Relaxed point defects in Y2O2S (P-3m1)

Each is one defect in a periodic cell, named by the atoms that it adds and removes. Nearby atoms may have rearranged, and its site needn't be the most stable one. Unless it was free, the lattice is the bulk crystal's, which may come from another functional.

Y in place of one S atom (O24S11Y25, charge +1, atomic moments summing to 1.8 μB), relaxed in r2SCAN:
60
Lattice="7.5845 0 -6.6001 -3.7922 6.5684 -6.6001 3.7922 6.5684 6.6001" pbc="T T T"
O 1.858 5.465 -8.996
O 3.779 8.762 -9.006
O 5.712 5.487 -8.81
Y 3.776 4.395 -8.4
Y 1.879 7.681 -8.438
Y 5.669 7.717 -8.369
S 1.879 3.299 -6.591
S 5.664 3.262 -6.584
S -0.187 6.502 -6.568
S 3.758 6.604 -6.575
S 7.573 6.624 -6.582
S 1.915 9.845 -6.615
S 5.801 10.027 -6.613
Y 0.01 8.698 -4.818
Y 7.571 2.13 -4.734
Y 3.797 2.205 -4.737
Y 1.938 5.451 -4.704
Y 5.675 5.481 -4.749
Y 3.79 8.774 -4.729
Y 7.614 8.787 -4.705
Y 5.581 12.114 -4.632
Y -1.659 5.552 -4.325
O 7.667 11.104 -4.271
O 7.525 4.35 -4.208
O 1.911 7.643 -4.191
O 5.698 7.708 -4.175
O 5.652 1.115 -4.097
O 3.796 4.38 -4.146
O 3.702 10.984 -4.112
O 0.112 4.336 -4.035
O -1.868 7.72 -4.04
O 9.352 5.469 -2.594
O 5.671 5.511 -2.464
O 0.019 8.673 -2.508
O 3.791 8.767 -2.466
O 7.58 8.836 -2.461
O -0.014 2.191 -2.436
O 3.785 2.204 -2.434
O 1.92 5.476 -2.408
Y -0.234 10.81 -2.277
O 1.697 12.006 -2.285
Y 1.874 1.164 -1.93
Y 3.801 4.393 -1.852
Y 7.525 4.396 -1.921
Y 1.912 7.644 -1.886
Y 9.504 7.635 -1.853
Y 5.698 7.693 -1.882
Y 3.737 10.921 -1.845
Y 0.056 4.334 -1.74
S 1.888 3.236 -0.008
S 3.805 6.582 -0.022
S 7.579 6.571 -0.005
S 1.987 9.717 0.029
Y 0.623 11.967 0.019
Y 1.805 5.506 1.755
Y 5.655 5.49 1.798
Y 3.8 8.738 1.888
O 3.755 4.358 2.21
O 5.702 7.631 2.44
O 1.895 7.674 2.443

Y in place of one S atom (O24S11Y25, charge +3, atomic moments summing to 1.5 μB), loosely relaxed in r2SCAN:
60
Lattice="7.5845 0 -6.6001 -3.7922 6.5684 -6.6001 3.7922 6.5684 6.6001" pbc="T T T"
O 5.68 5.404 -9.016
O 3.835 8.801 -9.019
O 1.841 5.481 -8.801
Y 5.669 7.606 -8.479
Y 1.93 7.75 -8.354
Y 3.778 4.43 -8.337
S 5.728 3.277 -6.572
S -0.06 6.524 -6.592
S 3.828 6.576 -6.565
S 5.638 9.772 -6.607
Y 6.995 12.021 -6.639
Y -0.014 8.631 -4.891
Y 7.529 8.792 -4.766
Y 3.839 2.239 -4.703
Y 7.605 2.243 -4.673
Y 1.949 5.439 -4.728
Y 5.74 5.506 -4.697
Y 3.76 8.736 -4.694
Y -1.768 5.455 -4.616
O 7.458 11.222 -4.411
Y 5.414 12.129 -4.298
O -1.96 7.605 -4.194
O 1.914 7.613 -4.193
O 0.049 4.333 -4.123
O 3.861 4.399 -4.132
O 7.711 4.452 -4.093
O 5.691 7.693 -4.128
O 5.718 1.142 -4.045
O 3.658 10.907 -4.031
O -0.011 8.548 -2.592
O 0.016 2.156 -2.454
O 7.568 8.908 -2.509
O 1.817 12.064 -2.455
O 3.805 2.204 -2.414
O 1.932 5.436 -2.44
O 5.761 5.514 -2.407
O 3.757 8.736 -2.395
Y 0.145 10.66 -2.314
O 9.8 5.543 -2.2
Y 9.442 7.827 -1.98
Y 1.935 1.12 -1.91
Y 3.844 4.388 -1.851
Y 1.897 7.57 -1.896
Y 5.686 7.703 -1.87
Y 0.047 4.354 -1.828
Y 7.635 4.399 -1.844
Y 3.712 10.902 -1.737
S 1.876 3.254 -0.018
S 5.743 3.318 -0.005
S 0.009 6.584 0
S 3.821 6.614 -0.014
S 7.831 6.563 0.022
S 5.697 9.82 0.032
S 1.711 9.995 -0.018
Y 1.925 5.514 1.758
Y 5.689 5.506 1.794
Y 3.836 8.742 1.867
O 3.795 4.317 2.199
O 1.857 7.69 2.404
O 5.745 7.667 2.421

Y in place of one S atom (O24S11Y25, charge +5), loosely relaxed in r2SCAN:
60
Lattice="7.5845 0 -6.6001 -3.7922 6.5684 -6.6001 3.7922 6.5684 6.6001" pbc="T T T"
O 3.716 5.985 -11.691
O 5.617 5.28 -9.122
O 1.997 5.336 -8.89
O 3.92 8.724 -8.919
Y 5.734 7.473 -8.495
Y 1.97 7.668 -8.344
Y 3.84 4.391 -8.137
S 5.828 2.962 -6.601
S 0.067 6.509 -6.624
S 1.992 9.832 -6.589
S 3.88 6.568 -6.532
S 5.775 10.142 -6.456
Y 7.485 8.559 -5.048
Y -1.744 5.471 -4.787
Y 0.075 8.662 -4.774
Y 3.85 2.16 -4.664
Y 1.967 5.404 -4.699
Y 5.751 5.386 -4.696
Y 3.771 8.737 -4.67
Y 7.681 2.111 -4.5
Y 5.437 12.074 -4.371
O 0.08 4.243 -4.156
O 3.872 4.329 -4.157
O 1.962 7.599 -4.152
O 5.685 7.586 -4.211
O 7.699 4.325 -4.08
O -1.783 7.595 -4.147
O 5.682 1.082 -4.016
O 3.501 11.059 -3.832
O 7.466 9.114 -2.817
O 0.028 8.563 -2.457
O -0.092 2.006 -2.43
O 3.889 2.204 -2.399
O 1.93 5.37 -2.438
O 5.768 5.467 -2.429
O 3.835 8.71 -2.418
O 9.611 5.607 -2.317
Y 9.176 7.913 -2.322
Y 0.004 10.661 -1.996
Y 2.009 1.193 -1.899
Y 0.032 4.262 -1.899
Y 3.856 4.354 -1.857
Y 1.931 7.536 -1.873
Y 5.689 7.649 -1.944
Y 7.64 4.386 -1.829
Y 3.893 10.795 -1.627
O 0.989 12.501 -1.347
Y 10.63 6.53 -0.345
S -0.009 6.39 -0.053
S 1.872 3.145 0.025
S 3.816 6.534 -0.044
S 7.735 6.616 -0.049
S 1.88 9.806 -0.007
S 5.759 9.712 0.059
Y 5.658 5.459 1.629
Y 1.947 5.376 1.817
Y 3.838 8.659 1.834
O 1.807 7.602 2.213
O 3.902 4.33 2.44
O 5.753 7.519 2.49

Y in place of one S atom (O24S11Y25, charge -1, atomic moments summing to 1.8 μB), loosely relaxed in r2SCAN:
60
Lattice="7.5845 0 -6.6001 -3.7922 6.5684 -6.6001 3.7922 6.5684 6.6001" pbc="T T T"
O 1.841 5.477 -8.985
O 3.756 8.755 -9.009
O 5.655 5.473 -8.82
Y 3.763 4.384 -8.458
Y 1.869 7.677 -8.437
Y 5.701 7.721 -8.39
S 1.885 3.295 -6.597
S 5.655 3.267 -6.599
S -0.109 6.531 -6.586
S 3.768 6.603 -6.58
S 7.575 6.607 -6.599
S 1.913 9.848 -6.606
S 5.782 9.989 -6.619
Y 7.55 2.109 -4.779
Y 5.662 5.471 -4.759
Y 0.029 8.674 -4.762
Y 3.77 2.214 -4.729
Y 1.886 5.497 -4.689
Y 3.836 8.787 -4.736
Y 7.629 8.791 -4.706
Y 5.565 12.124 -4.642
Y -1.539 5.663 -4.322
O 7.511 4.343 -4.219
O 3.792 4.381 -4.156
O 1.997 7.704 -4.189
O 5.721 7.685 -4.178
O 7.618 11.027 -4.209
O 5.616 1.13 -4.103
O 0.122 4.248 -4.081
O 3.686 10.963 -4.112
O -1.912 7.827 -4.043
O 9.334 5.451 -2.593
O 5.674 5.499 -2.468
O 0.037 8.767 -2.48
O 3.823 8.763 -2.461
O 7.59 8.788 -2.453
O -0.035 2.196 -2.44
O 3.779 2.21 -2.431
O 1.971 5.453 -2.409
O 1.747 12.004 -2.334
Y -0.196 10.883 -2.227
Y 1.838 1.151 -1.891
Y 3.807 4.377 -1.855
Y 7.523 4.37 -1.929
Y 1.885 7.635 -1.916
Y 5.704 7.683 -1.879
Y 0.054 4.372 -1.792
Y 9.522 7.61 -1.828
Y 3.727 10.92 -1.836
S 1.891 3.263 -0.016
S 3.797 6.569 -0.032
S 7.55 6.557 -0.002
S 1.975 9.698 -0.002
Y 0.596 11.987 0.153
Y 1.802 5.48 1.757
Y 5.652 5.485 1.815
Y 3.786 8.715 1.874
O 3.746 4.377 2.244
O 1.897 7.641 2.44
O 5.687 7.624 2.438

Y in place of one S atom (O24S11Y25, charge -3, atomic moments summing to 1.6 μB), loosely relaxed in r2SCAN:
60
Lattice="7.5845 0 -6.6001 -3.7922 6.5684 -6.6001 3.7922 6.5684 6.6001" pbc="T T T"
O 5.63 5.444 -9.014
O 3.789 8.749 -9.026
O 1.894 5.496 -8.941
Y 3.755 4.354 -8.534
Y 1.851 7.697 -8.466
Y 5.747 7.69 -8.473
S 5.739 9.931 -6.671
S 1.895 3.293 -6.608
S 5.66 3.264 -6.624
S 0.102 6.631 -6.634
S 3.827 6.581 -6.62
Y 7.841 11.837 -6.074
Y 7.584 2.121 -4.78
Y 5.665 5.43 -4.766
Y 0.121 8.721 -4.755
Y 3.714 2.171 -4.675
Y 1.913 5.525 -4.712
Y 7.572 8.677 -4.69
Y 3.874 8.757 -4.748
Y 5.35 12.228 -4.551
Y -1.355 5.849 -4.517
O 3.808 4.378 -4.159
O 7.529 4.358 -4.213
O 5.705 7.61 -4.161
O 2.065 7.718 -4.182
O 7.254 10.772 -4.158
O 5.644 1.24 -4.121
O 0.155 4.256 -4.127
O -1.843 7.954 -4.095
O 3.644 10.817 -4.108
O 9.363 5.444 -2.573
O 5.692 5.478 -2.458
O 0.102 8.813 -2.468
O -0.045 2.197 -2.414
O 3.737 2.274 -2.408
O 2.001 5.457 -2.42
O 7.603 8.693 -2.43
O 3.842 8.752 -2.418
O 1.761 11.988 -2.357
Y -0.137 10.919 -2.183
Y 7.549 4.346 -1.927
Y 0.032 4.415 -1.879
Y 1.895 7.629 -1.923
Y 5.694 7.667 -1.856
Y 1.88 1.071 -1.837
Y 3.814 4.386 -1.849
Y 9.534 7.611 -1.828
Y 3.747 10.984 -1.846
S 1.883 3.283 -0.036
S 5.728 3.307 -0.015
S -0.007 6.574 -0.032
S 3.796 6.572 -0.012
S 7.533 6.57 -0.003
S 1.902 9.777 0.002
Y 1.822 5.46 1.766
Y 5.719 5.537 1.899
Y 3.753 8.746 1.879
O 3.761 4.413 2.284
O 1.894 7.62 2.43
O 5.571 7.69 2.461

Y in place of one S atom (O24S11Y25, charge +2, atomic moments summing to 2.3 μB), relaxed in r2SCAN:
60
Lattice="7.5845 0 -6.6001 -3.7922 6.5684 -6.6001 3.7922 6.5684 6.6001" pbc="T T T"
O 5.694 5.426 -8.996
O 3.82 8.78 -9.01
O 1.857 5.481 -8.802
Y 5.686 7.637 -8.459
Y 3.793 4.417 -8.37
Y 1.9 7.74 -8.343
S 5.723 3.252 -6.577
S -0.074 6.531 -6.583
S 3.827 6.57 -6.565
S 5.658 9.776 -6.615
Y 6.953 12.087 -6.605
Y -0.006 8.661 -4.856
Y 7.536 8.799 -4.764
Y 3.815 2.237 -4.687
Y 7.587 2.193 -4.669
Y 1.934 5.45 -4.729
Y 5.735 5.485 -4.703
Y 3.783 8.73 -4.705
Y -1.799 5.479 -4.599
O 7.485 11.141 -4.309
Y 5.457 12.129 -4.315
O -1.924 7.633 -4.159
O 1.915 7.621 -4.188
O 0.036 4.355 -4.131
O 3.843 4.4 -4.129
O 7.678 4.423 -4.112
O 5.701 7.674 -4.132
O 3.715 10.882 -4.072
O 5.665 1.163 -4.005
O 0.013 8.614 -2.563
O 0.011 2.183 -2.48
O 7.571 8.873 -2.497
O 1.921 12.038 -2.539
O 3.769 2.21 -2.398
O 1.919 5.451 -2.438
O 5.751 5.497 -2.409
O 3.778 8.729 -2.399
O 9.696 5.519 -2.305
Y 0.152 10.749 -2.269
Y 9.462 7.8 -2.008
Y 1.892 1.08 -1.914
Y 7.641 4.388 -1.861
Y 1.903 7.597 -1.892
Y 5.698 7.682 -1.869
Y 0.043 4.357 -1.828
Y 3.82 4.386 -1.845
Y 3.737 10.898 -1.766
S 1.869 3.245 -0.005
S 5.74 3.309 -0.006
S 0.014 6.584 0.002
S 3.818 6.604 -0.016
S 7.837 6.563 0.025
S 5.702 9.824 0.025
S 1.736 10.009 -0.021
Y 1.916 5.497 1.788
Y 5.719 5.496 1.78
Y 3.825 8.759 1.845
O 3.809 4.339 2.218
O 1.868 7.695 2.381
O 5.718 7.666 2.405

Y in place of one S atom (O24S11Y25, charge +4, atomic moments summing to 0.5 μB), loosely relaxed in r2SCAN:
60
Lattice="7.5845 0 -6.6001 -3.7922 6.5684 -6.6001 3.7922 6.5684 6.6001" pbc="T T T"
O 3.776 6.308 -11.91
O 5.628 5.303 -9.061
O 1.966 5.381 -8.926
O 3.9 8.713 -8.915
Y 5.735 7.494 -8.432
Y 1.97 7.652 -8.348
Y 3.785 4.385 -8.222
S 5.806 3.001 -6.609
S 0.03 6.496 -6.599
S 1.973 9.834 -6.579
S 3.851 6.536 -6.533
S 5.745 10.032 -6.526
Y 7.457 8.638 -4.972
Y 0.068 8.632 -4.754
Y 3.872 2.164 -4.697
Y -1.83 5.436 -4.715
Y 1.944 5.377 -4.69
Y 5.75 5.398 -4.699
Y 3.76 8.731 -4.674
Y 7.673 2.065 -4.502
Y 5.591 12.059 -4.479
O 3.866 4.335 -4.155
O 5.646 7.584 -4.196
O 0.046 4.207 -4.099
O 7.7 4.328 -4.067
O -1.777 7.591 -4.079
O 1.955 7.568 -4.142
O 5.68 1.084 -3.999
O 3.585 11.051 -3.902
O 7.353 8.978 -2.679
O 3.923 2.229 -2.414
O 1.923 5.352 -2.419
O 5.761 5.462 -2.418
O 0.047 8.543 -2.446
O 3.8 8.72 -2.413
O -0.09 1.914 -2.332
O 9.63 5.612 -2.329
Y 9.083 7.897 -2.281
Y -0.016 10.617 -1.962
Y 2.101 1.205 -1.926
Y 3.864 4.362 -1.854
Y 1.925 7.528 -1.852
Y 5.637 7.639 -1.906
Y 0.019 4.259 -1.85
Y 7.638 4.376 -1.819
Y 3.87 10.83 -1.675
O 1.13 12.428 -1.582
Y 10.829 6.725 -0.609
S 1.869 3.122 0.033
S 0.007 6.409 -0.02
S 3.811 6.516 -0.002
S 7.79 6.605 -0.049
S 1.878 9.805 -0.009
S 5.715 9.734 0.061
Y 5.68 5.444 1.686
Y 1.941 5.387 1.852
Y 3.822 8.657 1.858
O 1.788 7.636 2.257
O 3.895 4.3 2.454
O 5.772 7.549 2.473

Y in place of one S atom (O24S11Y25, charge -2, atomic moments summing to 2.3 μB), loosely relaxed in r2SCAN:
60
Lattice="7.5845 0 -6.6001 -3.7922 6.5684 -6.6001 3.7922 6.5684 6.6001" pbc="T T T"
O 5.618 5.442 -9.005
O 1.811 5.503 -8.957
O 3.768 8.751 -9.041
Y 3.742 4.373 -8.529
Y 5.743 7.694 -8.467
Y 1.885 7.695 -8.442
S 5.734 9.947 -6.664
S 1.893 3.288 -6.604
S 5.651 3.273 -6.622
S 0.101 6.623 -6.631
S 3.823 6.597 -6.613
Y 7.553 2.094 -4.786
Y 5.663 5.443 -4.768
Y 3.74 2.23 -4.712
Y 1.907 5.539 -4.702
Y 0.102 8.715 -4.743
Y 7.589 8.699 -4.696
Y 3.868 8.791 -4.738
Y 5.439 12.148 -4.587
Y -1.359 5.846 -4.501
O 7.52 4.345 -4.219
O 3.802 4.383 -4.156
O 5.703 7.633 -4.165
O 2.066 7.736 -4.181
O 7.263 10.811 -4.172
O 5.574 1.166 -4.107
O 0.154 4.245 -4.131
O -1.863 7.953 -4.089
O 3.635 10.93 -4.089
O 9.36 5.442 -2.574
O 5.684 5.475 -2.463
O 0.089 8.839 -2.457
O -0.032 2.187 -2.426
O 3.75 2.216 -2.419
O 2.001 5.457 -2.415
O 7.599 8.717 -2.433
O 3.846 8.768 -2.431
O 1.809 12.014 -2.352
Y -0.129 10.949 -2.177
Y 0.03 4.414 -1.878
Y 3.803 4.369 -1.852
Y 7.545 4.352 -1.934
Y 1.88 7.631 -1.927
Y 5.698 7.659 -1.864
Y 1.836 1.096 -1.799
Y 9.527 7.613 -1.827
Y 3.729 10.925 -1.803
S 1.885 3.288 -0.027
S 5.727 3.304 -0.01
S -0.014 6.58 -0.024
S 3.791 6.573 -0.021
S 7.535 6.561 0.009
S 1.943 9.726 0.025
Y 0.364 11.844 0.454
Y 1.81 5.459 1.765
Y 5.648 5.502 1.829
Y 3.788 8.717 1.894
O 3.757 4.415 2.287
O 1.904 7.618 2.443
O 5.677 7.625 2.474

Y in place of one S atom (O24S11Y25, charge -4, atomic moments summing to 2.3 μB), loosely relaxed in r2SCAN:
60
Lattice="7.5845 0 -6.6001 -3.7922 6.5684 -6.6001 3.7922 6.5684 6.6001" pbc="T T T"
O 3.796 8.794 -9.047
O 5.839 5.526 -8.929
O 1.757 5.635 -8.905
Y 3.767 4.44 -8.823
Y 5.71 7.698 -8.494
Y 1.889 7.762 -8.448
S 5.703 9.846 -6.782
S 1.906 3.33 -6.664
S 5.684 3.265 -6.647
S 0.041 6.648 -6.629
S 3.836 6.599 -6.648
Y 7.602 11.45 -5.625
Y 7.579 2.049 -4.752
Y 5.7 5.4 -4.79
Y 0.141 8.743 -4.758
Y 3.676 2.243 -4.73
Y 1.945 5.562 -4.748
Y 7.624 8.599 -4.675
Y 3.993 8.826 -4.727
Y -1.439 5.767 -4.521
Y 5.275 12.361 -4.507
O 3.8 4.413 -4.17
O 7.59 4.361 -4.203
O 5.706 7.513 -4.166
O 2.1 7.747 -4.195
O 5.582 1.377 -4.106
O 0.229 4.294 -4.114
O -1.805 7.929 -4.127
O 3.575 10.87 -4.124
O 6.375 10.337 -4.019
O 5.706 5.447 -2.464
O 9.478 5.433 -2.513
O 0.115 8.764 -2.479
O 1.848 12.089 -2.462
O -0.007 2.169 -2.39
O 3.7 2.275 -2.419
O 1.985 5.513 -2.437
O 7.669 8.608 -2.422
O 3.887 8.757 -2.434
Y 0.008 10.919 -2.046
Y 1.876 1.084 -1.857
Y 0.058 4.37 -1.853
Y 3.81 4.408 -1.867
Y 7.599 4.374 -1.933
Y 1.959 7.686 -1.918
Y 5.741 7.674 -1.89
Y 3.769 10.964 -1.874
Y 9.544 7.618 -1.828
S 1.922 9.85 -0.097
S 1.915 3.273 -0.021
S 5.734 3.335 -0.036
S 0.058 6.567 -0.014
S 3.809 6.592 -0.032
S 7.545 6.586 -0.034
Y 1.895 5.423 1.812
Y 5.695 5.57 1.855
Y 3.705 8.807 1.864
O 3.815 4.391 2.332
O 1.965 7.549 2.448
O 5.568 7.746 2.428

One O vacancy (O47S24Y48, charge +2), relaxed in r2SCAN:
119
Lattice="11.3767 6.5684 0 0 13.1367 0 0 0 13.2001" pbc="T T T"
S 5.672 3.284 0.003
S 0 6.533 0.03
S 3.781 6.559 0.003
S 7.617 6.59 0.03
S 1.891 9.871 0.003
S 5.704 9.851 0.003
S 7.595 13.127 0.003
S 3.759 13.158 0.03
S 9.486 16.44 0.003
Y 0 2.192 1.617
Y 3.792 8.76 1.841
Y 7.585 15.329 1.84
Y 3.788 2.196 1.883
Y 1.897 5.47 1.883
Y 5.686 5.475 1.855
Y 9.487 5.478 1.883
Y 0 8.764 1.855
Y 7.589 8.764 1.883
Y 1.89 12.047 1.883
Y 5.691 12.043 1.855
Y 9.479 12.038 1.883
O 7.581 4.383 2.436
O 1.893 7.668 2.437
O 5.687 7.662 2.437
O 3.796 10.951 2.437
O 5.689 14.23 2.437
O 9.484 14.237 2.437
O 3.77 4.369 2.457
O 7.607 10.937 2.457
O 0 10.976 2.457
O 1.735 1.191 2.6
O 0 4.196 2.6
O 9.642 7.759 2.6
O 5.668 5.465 4.143
O 0 8.783 4.144
O 3.792 8.76 4.136
O 5.708 12.033 4.144
O 7.584 15.329 4.136
O 9.43 5.449 4.155
O 1.894 5.534 4.156
O 7.536 8.729 4.156
O 1.947 12.018 4.156
O 9.483 12.102 4.155
O 3.841 15.298 4.156
Y 3.788 4.379 4.732
Y 5.64 7.648 4.724
Y 1.904 7.716 4.725
Y 3.832 10.917 4.724
Y 7.588 10.947 4.732
Y 0 10.954 4.732
Y 5.736 14.217 4.724
Y 9.472 14.284 4.725
Y 7.545 17.486 4.724
Y -0.001 4.614 4.819
Y 9.279 7.549 4.819
Y 2.097 14.118 4.819
S 0 0.083 6.467
S 1.826 3.246 6.467
S 9.551 9.814 6.467
S 5.673 3.276 6.599
S 7.53 6.54 6.606
S 0 6.633 6.606
S 3.774 6.563 6.599
S 5.704 9.844 6.598
S 1.898 9.875 6.599
S 3.846 13.108 6.606
S 7.602 13.131 6.599
S 9.479 16.443 6.599
Y 0 2.192 8.45
Y 1.896 5.495 8.466
Y 5.669 5.465 8.475
Y 9.464 5.468 8.466
Y 0.001 8.783 8.475
Y 3.793 8.76 8.468
Y 7.568 8.75 8.466
Y 1.913 12.035 8.466
Y 5.708 12.033 8.475
Y 9.482 12.064 8.466
Y 3.809 15.318 8.466
Y 7.585 15.329 8.468
O 1.893 1.099 9.004
O 0 4.378 9.004
O 3.764 4.365 9.024
O 7.578 4.384 9.047
O 1.891 7.67 9.047
O 5.687 7.659 9.047
O 9.483 7.668 9.004
O 7.613 10.933 9.024
O 0 10.983 9.024
O 3.799 10.952 9.047
O 5.69 14.227 9.047
O 9.486 14.238 9.047
O 0 2.192 10.733
O 1.889 5.48 10.741
O 9.473 5.481 10.741
O 7.584 8.752 10.741
O 1.903 12.049 10.741
O 9.488 12.049 10.741
O 3.792 15.32 10.741
O 5.679 5.471 10.756
O 0 8.771 10.756
O 3.792 8.761 10.757
O 5.697 12.039 10.756
O 7.585 15.329 10.757
Y 0 4.387 11.303
Y 3.789 4.379 11.324
Y 7.581 4.379 11.339
Y 1.896 7.67 11.338
Y 5.684 7.664 11.338
Y 9.476 7.663 11.303
Y 3.796 10.947 11.338
Y 7.588 10.948 11.324
Y 0 10.954 11.324
Y 1.901 14.231 11.302
Y 5.692 14.233 11.339
Y 9.48 14.239 11.339
S 1.911 3.295 13.177
S 9.466 9.863 13.177
S 0 13.123 13.177

One interstitial O atom (O49S24Y48, charge -2), relaxed in r2SCAN:
121
Lattice="11.3767 6.5684 0 0 13.1367 0 0 0 13.2001" pbc="T T T"
Y 3.853 2.225 1.855
Y 1.893 5.449 1.867
Y 5.712 5.484 1.867
Y 0 8.688 1.855
Y 3.771 8.773 1.867
Y 7.523 8.793 1.855
Y 9.483 12.017 1.867
Y 5.665 12.052 1.867
Y 7.605 15.342 1.867
Y 0 2.059 1.968
Y 9.594 5.539 1.968
Y 1.782 12.108 1.969
O 2.055 1.189 2.389
O 0 4.399 2.435
O 3.804 4.4 2.441
O 7.567 4.37 2.435
O 1.908 7.642 2.441
O 5.664 7.663 2.441
O 9.32 7.755 2.388
O 0.001 10.763 2.389
O 3.809 10.937 2.435
O 7.572 10.969 2.441
O 5.712 14.232 2.441
O 9.468 14.211 2.441
O 0 0 3.297
O 3.809 2.2 4.165
O 9.322 5.381 4.212
O 1.908 5.495 4.159
O 5.664 5.474 4.159
O -0.001 8.738 4.165
O 3.804 8.737 4.159
O 7.567 8.768 4.165
O 11.375 8.942 4.212
O 2.055 11.951 4.212
O 5.712 12.042 4.159
O 9.468 12.063 4.159
O 7.572 15.306 4.159
Y 1.782 1.03 4.632
Y 9.592 7.598 4.631
Y -0.001 11.078 4.632
Y 7.523 4.344 4.745
Y -0.001 4.449 4.745
Y 3.771 4.364 4.733
Y 1.893 7.688 4.733
Y 5.711 7.653 4.733
Y 3.852 10.912 4.745
Y 7.604 10.933 4.733
Y 5.665 14.222 4.733
Y 9.483 14.257 4.733
S 0 0 6.628
S 1.896 3.282 6.615
S 5.672 3.275 6.621
S 0 6.587 6.621
S 3.792 6.569 6.613
S 7.587 6.57 6.615
S 5.704 9.843 6.621
S 9.48 9.85 6.615
S 1.894 9.854 6.615
S 3.789 13.138 6.615
S 7.584 13.137 6.613
S 9.483 16.423 6.615
Y 0 2.19 8.459
Y 3.786 2.186 8.459
Y 1.895 5.469 8.466
Y 5.692 5.476 8.466
Y 9.48 5.474 8.459
Y 0 8.765 8.459
Y 3.789 8.761 8.466
Y 7.59 8.754 8.459
Y 1.896 12.042 8.459
Y 5.685 12.044 8.465
Y 9.481 12.038 8.466
Y 7.588 15.328 8.465
O 1.896 1.095 9.054
O -0.001 4.38 9.054
O 3.792 4.381 9.052
O 7.583 4.378 9.054
O 1.898 7.662 9.052
O 5.686 7.663 9.052
O 9.48 7.664 9.054
O 0 10.947 9.054
O 3.793 10.947 9.054
O 7.584 10.95 9.052
O 5.69 14.231 9.052
O 9.479 14.231 9.052
O 0 2.19 10.746
O 3.793 2.19 10.746
O 1.897 5.475 10.748
O 5.686 5.475 10.748
O 9.48 5.474 10.746
O 0 8.757 10.746
O 3.792 8.756 10.748
O 7.583 8.759 10.746
O 1.896 12.042 10.746
O 5.69 12.043 10.748
O 9.478 12.044 10.748
O 7.584 15.324 10.748
Y 1.896 1.095 11.341
Y -0.001 4.372 11.341
Y 3.788 4.377 11.335
Y 7.59 4.383 11.341
Y 1.895 7.667 11.335
Y 5.691 7.661 11.335
Y 9.48 7.664 11.341
Y -0.001 10.948 11.341
Y 7.587 10.945 11.334
Y 3.786 10.951 11.341
Y 5.684 14.23 11.334
Y 9.48 14.236 11.334
S 0 0 13.171
S 1.893 3.283 13.185
S 5.704 3.294 13.179
S 0 6.55 13.179
S 3.792 6.569 13.187
S 7.587 6.568 13.185
S 1.895 9.856 13.185
S 5.672 9.862 13.179
S 9.482 9.851 13.185
S 3.789 13.136 13.185
S 7.584 13.137 13.187
S 9.48 16.424 13.185
